Relaxed structures: WSeTe on PtS2

In the stack, the two sheets are strained by up to about 3% to share a cell.

The stack (Pt7S14Se7Te7W7), relaxed in r2SCAN+rVV10:
42
Lattice="9.1901 0 0 4.5951 7.9589 0 0 0 23.6071" pbc="T T F"
S 3.938 0.758 6.971
S 9.847 1.895 6.971
S 6.566 3.032 6.971
S 3.283 4.17 6.971
S 9.19 5.306 6.971
S 5.908 6.443 6.971
S 11.816 7.579 6.971
Pt 0 0 8.246
Pt 5.909 1.137 8.246
Pt 2.625 2.274 8.246
Pt 8.535 3.41 8.248
Pt 5.252 4.548 8.246
Pt 11.159 5.685 8.248
Pt 7.877 6.822 8.247
S 1.968 0.383 9.515
S 7.872 1.515 9.52
S 4.596 2.652 9.523
S 10.502 3.789 9.524
S 7.223 4.929 9.52
S 3.941 6.059 9.515
S 9.848 7.202 9.523
Te 5.562 0.929 13.153
Te 8.848 2.067 13.156
Te 2.935 3.202 13.153
Te 6.215 4.337 13.156
Te 9.499 5.474 13.152
Te 12.78 6.617 13.161
Te 6.876 7.745 13.161
W 0.31 0.171 14.993
W 3.593 1.307 14.991
W 6.875 2.444 14.991
W 10.157 3.581 14.992
W 4.248 4.718 14.992
W 7.53 5.854 14.992
W 10.812 6.992 14.992
Se 5.561 0.929 16.587
Se 8.843 2.065 16.587
Se 2.936 3.202 16.587
Se 6.218 4.339 16.588
Se 9.5 5.476 16.586
Se 12.783 6.613 16.588
Se 6.874 7.75 16.588
